Relaxed structures from a DFT study of MeCHO adsorbed on Mo(110), with half a layer of O in threefold hollows (2×1)

They can include metastable forms and reference structures, such as a clean host or a free molecule. Learned potentials proposed many of the starting structures, and made any amorphous part.

A slab (C2H4Mo64O9), relaxed in r2SCAN+rVV10 with the first 32 atoms held:
79
Lattice="10.8912 0 0 -3.6304 10.2683 0 0 0 29" pbc="T T F"
Mo 0.908 1.284 5
Mo 3.63 1.284 5
Mo 6.353 1.284 5
Mo 9.076 1.284 5
Mo 0 3.851 5
Mo 2.723 3.851 5
Mo 5.446 3.851 5
Mo 8.168 3.851 5
Mo -0.908 6.418 5
Mo 1.815 6.418 5
Mo 4.538 6.418 5
Mo 7.261 6.418 5
Mo -1.815 8.985 5
Mo 0.908 8.985 5
Mo 3.63 8.985 5
Mo 6.353 8.985 5
Mo 0 0 7.223
Mo 2.723 0 7.223
Mo 5.446 0 7.223
Mo 8.168 0 7.223
Mo -0.908 2.567 7.223
Mo 1.815 2.567 7.223
Mo 4.538 2.567 7.223
Mo 7.261 2.567 7.223
Mo -1.815 5.134 7.223
Mo 0.908 5.134 7.223
Mo 3.63 5.134 7.223
Mo 6.353 5.134 7.223
Mo -2.723 7.701 7.223
Mo 0 7.701 7.223
Mo 2.723 7.701 7.223
Mo 5.446 7.701 7.223
Mo 3.618 1.303 9.444
Mo 9.05 1.284 9.412
Mo 2.706 3.871 9.446
Mo 8.15 3.864 9.417
Mo 7.247 6.433 9.424
Mo 0.885 8.999 9.425
Mo 6.337 9.01 9.42
Mo 0.904 1.284 9.47
Mo 6.333 1.295 9.491
Mo -0.016 3.853 9.469
Mo 5.436 3.865 9.495
Mo -0.907 6.416 9.483
Mo 1.808 6.416 9.456
Mo 4.55 6.437 9.482
Mo -1.82 8.994 9.478
Mo 3.619 8.991 9.481
Mo 5.335 0.087 11.638
Mo 10.773 0.07 11.621
Mo 9.856 2.65 11.594
Mo 8.994 5.218 11.625
Mo 2.62 7.817 11.61
Mo 8.068 7.782 11.617
Mo 1.778 2.511 11.663
Mo 7.275 2.536 11.678
Mo 4.421 2.712 11.709
Mo 3.534 5.145 11.729
Mo 6.376 5.123 11.681
Mo 0.022 7.665 11.697
Mo 5.458 7.659 11.682
Mo -0.881 10.242 11.698
Mo 4.557 10.242 11.695
Mo 0.941 5.111 11.756
O 1.289 0.882 12.808
O 6.74 0.913 12.812
O 0.328 3.419 12.802
O 5.943 3.494 12.834
O -0.522 6.064 12.832
O -1.416 8.617 12.799
O 4.034 8.616 12.805
O 5.028 6.082 12.851
O 2.375 5.119 13.426
C 3.046 3.919 13.681
H 2.317 3.1 13.807
H 4.714 4.74 14.777
C 3.948 3.976 14.884
H 4.434 3.012 15.039
H 3.334 4.202 15.762

A slab (C2H4Mo64O9), relaxed in r2SCAN+rVV10 with the first 32 atoms held:
79
Lattice="10.8912 0 0 -3.6304 10.2683 0 0 0 29" pbc="T T F"
Mo 0.908 1.284 5
Mo 3.63 1.284 5
Mo 6.353 1.284 5
Mo 9.076 1.284 5
Mo 0 3.851 5
Mo 2.723 3.851 5
Mo 5.446 3.851 5
Mo 8.168 3.851 5
Mo -0.908 6.418 5
Mo 1.815 6.418 5
Mo 4.538 6.418 5
Mo 7.261 6.418 5
Mo -1.815 8.985 5
Mo 0.908 8.985 5
Mo 3.63 8.985 5
Mo 6.353 8.985 5
Mo 0 0 7.223
Mo 2.723 0 7.223
Mo 5.446 0 7.223
Mo 8.168 0 7.223
Mo -0.908 2.567 7.223
Mo 1.815 2.567 7.223
Mo 4.538 2.567 7.223
Mo 7.261 2.567 7.223
Mo -1.815 5.134 7.223
Mo 0.908 5.134 7.223
Mo 3.63 5.134 7.223
Mo 6.353 5.134 7.223
Mo -2.723 7.701 7.223
Mo 0 7.701 7.223
Mo 2.723 7.701 7.223
Mo 5.446 7.701 7.223
Mo 3.601 1.3 9.442
Mo 9.051 1.292 9.413
Mo 8.152 3.864 9.42
Mo 1.807 6.42 9.447
Mo 7.242 6.438 9.421
Mo 0.895 9.003 9.436
Mo 6.334 9.005 9.417
Mo 0.887 1.276 9.451
Mo 6.336 1.297 9.486
Mo -0.006 3.855 9.479
Mo 2.715 3.856 9.462
Mo 5.424 3.871 9.505
Mo -0.909 6.423 9.479
Mo 4.548 6.439 9.462
Mo -1.823 8.993 9.483
Mo 3.62 8.99 9.485
Mo 5.333 0.131 11.644
Mo 10.784 0.108 11.604
Mo 9.873 2.647 11.604
Mo 8.953 5.229 11.622
Mo 2.627 7.756 11.636
Mo 8.065 7.783 11.625
Mo 7.271 2.544 11.68
Mo 1.791 2.555 11.706
Mo 4.46 2.592 11.693
Mo 6.363 5.112 11.677
Mo 0.886 5.157 11.697
Mo 0.017 7.696 11.699
Mo 5.463 7.672 11.665
Mo -0.909 10.249 11.695
Mo 4.555 10.241 11.69
Mo 3.466 5.21 11.757
O 1.304 0.891 12.823
O 6.779 0.912 12.822
O 0.329 3.478 12.8
O 5.909 3.493 12.832
O -0.531 6.077 12.82
O 5.052 6.101 12.836
O -1.432 8.622 12.809
O 4.015 8.611 12.798
O 3.129 3.374 13.171
C 2.765 4.632 13.768
H 1.708 4.585 14.042
H 4.672 4.842 14.761
C 3.612 4.974 14.962
H 3.443 6.017 15.237
H 3.324 4.34 15.806

A slab (C2H4Mo64O9), relaxed in r2SCAN+rVV10 with the first 32 atoms held:
79
Lattice="10.8912 0 0 -3.6304 10.2683 0 0 0 29" pbc="T T F"
Mo 0.908 1.284 5
Mo 3.63 1.284 5
Mo 6.353 1.284 5
Mo 9.076 1.284 5
Mo 0 3.851 5
Mo 2.723 3.851 5
Mo 5.446 3.851 5
Mo 8.168 3.851 5
Mo -0.908 6.418 5
Mo 1.815 6.418 5
Mo 4.538 6.418 5
Mo 7.261 6.418 5
Mo -1.815 8.985 5
Mo 0.908 8.985 5
Mo 3.63 8.985 5
Mo 6.353 8.985 5
Mo 0 0 7.223
Mo 2.723 0 7.223
Mo 5.446 0 7.223
Mo 8.168 0 7.223
Mo -0.908 2.567 7.223
Mo 1.815 2.567 7.223
Mo 4.538 2.567 7.223
Mo 7.261 2.567 7.223
Mo -1.815 5.134 7.223
Mo 0.908 5.134 7.223
Mo 3.63 5.134 7.223
Mo 6.353 5.134 7.223
Mo -2.723 7.701 7.223
Mo 0 7.701 7.223
Mo 2.723 7.701 7.223
Mo 5.446 7.701 7.223
Mo 3.622 1.295 9.436
Mo 9.061 1.312 9.414
Mo 2.694 3.868 9.444
Mo 8.142 3.866 9.415
Mo 7.242 6.434 9.421
Mo 0.899 8.984 9.437
Mo 3.649 9.02 9.442
Mo 6.335 9.009 9.421
Mo 0.904 1.286 9.481
Mo 6.347 1.293 9.478
Mo -0.018 3.849 9.461
Mo 5.429 3.872 9.481
Mo -0.915 6.419 9.478
Mo 1.813 6.421 9.479
Mo 4.519 6.444 9.51
Mo -1.814 8.99 9.479
Mo 5.356 0.02 11.645
Mo 10.789 0.079 11.62
Mo 4.418 2.684 11.627
Mo 9.872 2.675 11.6
Mo 8.965 5.209 11.608
Mo 8.048 7.788 11.614
Mo 1.805 2.517 11.685
Mo 7.269 2.544 11.683
Mo 0.897 5.101 11.725
Mo 3.523 5.104 11.738
Mo 6.348 5.119 11.68
Mo 0.005 7.682 11.702
Mo 5.452 7.68 11.685
Mo 2.579 7.83 11.727
Mo -0.883 10.234 11.696
Mo 4.563 10.257 11.66
O 1.301 0.892 12.806
O 6.727 0.919 12.789
O 0.385 3.415 12.823
O 5.859 3.486 12.811
O -0.565 6.044 12.803
O 4.978 6.065 12.834
O -1.428 8.614 12.808
O 4.157 8.713 12.845
O 2.266 5.483 13.33
C 2.284 6.847 13.74
H 3.309 7.064 14.06
H 0.288 6.984 14.63
C 1.335 7.157 14.868
H 1.465 8.202 15.157
H 1.59 6.533 15.732

A slab (C2H4Mo64O9), relaxed in r2SCAN+rVV10 with the first 32 atoms held:
79
Lattice="10.8912 0 0 -3.6304 10.2683 0 0 0 29" pbc="T T F"
Mo 0.908 1.284 5
Mo 3.63 1.284 5
Mo 6.353 1.284 5
Mo 9.076 1.284 5
Mo 0 3.851 5
Mo 2.723 3.851 5
Mo 5.446 3.851 5
Mo 8.168 3.851 5
Mo -0.908 6.418 5
Mo 1.815 6.418 5
Mo 4.538 6.418 5
Mo 7.261 6.418 5
Mo -1.815 8.985 5
Mo 0.908 8.985 5
Mo 3.63 8.985 5
Mo 6.353 8.985 5
Mo 0 0 7.223
Mo 2.723 0 7.223
Mo 5.446 0 7.223
Mo 8.168 0 7.223
Mo -0.908 2.567 7.223
Mo 1.815 2.567 7.223
Mo 4.538 2.567 7.223
Mo 7.261 2.567 7.223
Mo -1.815 5.134 7.223
Mo 0.908 5.134 7.223
Mo 3.63 5.134 7.223
Mo 6.353 5.134 7.223
Mo -2.723 7.701 7.223
Mo 0 7.701 7.223
Mo 2.723 7.701 7.223
Mo 5.446 7.701 7.223
Mo 3.617 1.286 9.429
Mo 9.055 1.315 9.417
Mo 2.702 3.83 9.406
Mo 8.13 3.879 9.436
Mo 1.814 6.435 9.434
Mo 7.232 6.441 9.428
Mo 0.914 8.984 9.439
Mo 6.347 9.018 9.411
Mo 0.903 1.287 9.479
Mo 6.347 1.294 9.481
Mo -0.007 3.855 9.475
Mo 5.429 3.865 9.49
Mo -0.908 6.423 9.474
Mo 4.532 6.432 9.523
Mo -1.815 8.991 9.48
Mo 3.634 8.991 9.493
Mo 5.356 0.035 11.621
Mo 10.797 0.105 11.614
Mo 4.42 2.647 11.637
Mo 9.856 2.634 11.617
Mo 3.459 5.081 11.584
Mo 8.911 5.241 11.617
Mo 8.092 7.808 11.62
Mo 8.185 0.017 11.671
Mo 1.824 2.496 11.693
Mo 7.247 2.573 11.69
Mo 0.888 5.057 11.661
Mo 0.044 7.644 11.685
Mo 2.643 7.674 11.749
Mo 5.52 7.755 11.68
Mo -0.856 10.226 11.697
Mo 6.38 5.172 11.765
O 1.316 0.885 12.815
O 6.735 0.94 12.792
O 0.378 3.435 12.798
O 5.812 3.516 12.832
O -0.496 6.002 12.792
O -1.379 8.598 12.807
O 4.125 8.72 12.812
O 3.173 6.267 13.29
O 5.481 6.378 13.256
C 4.333 6.366 14.108
H 4.37 4.27 14.581
H 4.303 7.339 14.604
C 4.382 5.23 15.095
H 5.293 5.298 15.689
H 3.519 5.299 15.756

A slab (C2H4Mo64O9), relaxed in rev-vdW-DF2 with the first 32 atoms held:
79
Lattice="10.9054 0 0 -3.6351 10.2817 0 0 0 29.0377" pbc="T T F"
Mo 0.909 1.286 5.007
Mo 3.635 1.286 5.007
Mo 6.361 1.286 5.007
Mo 9.088 1.286 5.007
Mo 0 3.856 5.007
Mo 2.727 3.856 5.007
Mo 5.453 3.856 5.007
Mo 8.179 3.856 5.007
Mo -0.909 6.426 5.007
Mo 1.817 6.426 5.007
Mo 4.544 6.426 5.007
Mo 7.27 6.426 5.007
Mo -1.817 8.997 5.007
Mo 0.909 8.997 5.007
Mo 3.635 8.997 5.007
Mo 6.361 8.997 5.007
Mo 0 0 7.232
Mo 2.727 0 7.232
Mo 5.453 0 7.232
Mo 8.179 0 7.232
Mo -0.909 2.57 7.232
Mo 1.817 2.57 7.232
Mo 4.544 2.57 7.232
Mo 7.27 2.57 7.232
Mo -1.817 5.141 7.232
Mo 0.909 5.141 7.232
Mo 3.635 5.141 7.232
Mo 6.361 5.141 7.232
Mo -2.727 7.711 7.232
Mo 0 7.711 7.232
Mo 2.727 7.711 7.232
Mo 5.453 7.711 7.232
Mo 9.06 1.288 9.424
Mo 8.159 3.869 9.428
Mo 7.255 6.443 9.434
Mo 0.885 9.013 9.436
Mo 6.344 9.023 9.43
Mo 0.906 1.287 9.482
Mo 3.621 1.305 9.455
Mo 6.338 1.297 9.503
Mo -0.017 3.858 9.482
Mo 2.708 3.879 9.459
Mo 5.441 3.871 9.507
Mo -0.909 6.424 9.495
Mo 1.81 6.425 9.469
Mo 4.554 6.445 9.492
Mo -1.823 9.005 9.491
Mo 3.622 9.004 9.492
Mo 10.783 0.076 11.636
Mo 9.864 2.658 11.612
Mo 8.998 5.23 11.639
Mo 2.62 7.835 11.624
Mo 8.075 7.8 11.631
Mo 5.338 0.096 11.655
Mo 1.77 2.519 11.668
Mo 7.278 2.545 11.689
Mo 4.429 2.718 11.72
Mo 6.376 5.134 11.691
Mo 3.539 5.159 11.75
Mo 0.013 7.679 11.708
Mo 5.457 7.678 11.689
Mo -0.891 10.261 11.708
Mo 4.554 10.262 11.704
Mo 0.932 5.124 11.772
O 1.295 0.89 12.83
O 6.754 0.918 12.837
O 0.332 3.428 12.827
O -1.415 8.632 12.824
O 4.044 8.63 12.828
O 5.951 3.501 12.858
O -0.528 6.073 12.855
O 5.042 6.099 12.873
O 2.364 5.168 13.447
C 3.052 3.984 13.737
H 2.34 3.14 13.855
H 4.715 4.862 14.823
C 3.961 4.075 14.937
H 4.472 3.117 15.1
H 3.342 4.299 15.824

A slab (C2H4Mo64O9), relaxed in vdW-DF2 with the first 32 atoms held:
79
Lattice="11.1831 0 0 -3.7277 10.5435 0 0 0 29.7772" pbc="T T F"
Mo 0.932 1.318 5.134
Mo 3.727 1.318 5.134
Mo 6.523 1.318 5.134
Mo 9.319 1.318 5.134
Mo 0 3.954 5.134
Mo 2.796 3.954 5.134
Mo 5.592 3.954 5.134
Mo 8.387 3.954 5.134
Mo -0.932 6.59 5.134
Mo 1.864 6.59 5.134
Mo 4.66 6.59 5.134
Mo 7.456 6.59 5.134
Mo -1.864 9.226 5.134
Mo 0.932 9.226 5.134
Mo 3.727 9.226 5.134
Mo 6.523 9.226 5.134
Mo 0 0 7.417
Mo 2.796 0 7.417
Mo 5.592 0 7.417
Mo 8.387 0 7.417
Mo -0.932 2.636 7.417
Mo 1.864 2.636 7.417
Mo 4.66 2.636 7.417
Mo 7.456 2.636 7.417
Mo -1.864 5.272 7.417
Mo 0.932 5.272 7.417
Mo 3.727 5.272 7.417
Mo 6.523 5.272 7.417
Mo -2.796 7.907 7.417
Mo 0 7.907 7.417
Mo 2.796 7.907 7.417
Mo 5.592 7.907 7.417
Mo 0.934 1.323 9.727
Mo 3.719 1.334 9.692
Mo 6.505 1.329 9.749
Mo 9.292 1.324 9.669
Mo -0.017 3.957 9.721
Mo 2.776 3.982 9.699
Mo 8.365 3.968 9.669
Mo -0.926 6.587 9.74
Mo 1.861 6.589 9.717
Mo 4.674 6.609 9.741
Mo 7.44 6.607 9.674
Mo -1.868 9.235 9.732
Mo 0.906 9.243 9.674
Mo 3.718 9.234 9.736
Mo 6.506 9.258 9.67
Mo 5.577 3.973 9.754
Mo 11.046 0.07 11.939
Mo 10.104 2.733 11.912
Mo 9.207 5.356 11.936
Mo 2.665 8.047 11.923
Mo 8.263 8.002 11.925
Mo 5.465 0.077 11.957
Mo 1.834 2.566 11.952
Mo 7.484 2.595 11.999
Mo 4.527 2.783 12.001
Mo 6.559 5.247 11.995
Mo 0.024 7.865 12.007
Mo 5.615 7.859 11.986
Mo -0.89 10.511 12.011
Mo 4.695 10.512 12.01
Mo 0.962 5.247 12.067
Mo 3.611 5.259 12.084
O 1.331 0.906 13.121
O 6.917 0.923 13.136
O 0.371 3.497 13.124
O -0.556 6.215 13.148
O -1.455 8.841 13.121
O 4.151 8.838 13.124
O 6.09 3.57 13.16
O 5.181 6.25 13.167
O 2.384 5.444 13.829
C 3.066 4.342 14.292
H 2.44 3.455 14.389
H 4.681 5.408 15.271
C 4.028 4.554 15.435
H 4.636 3.661 15.583
H 3.443 4.729 16.347
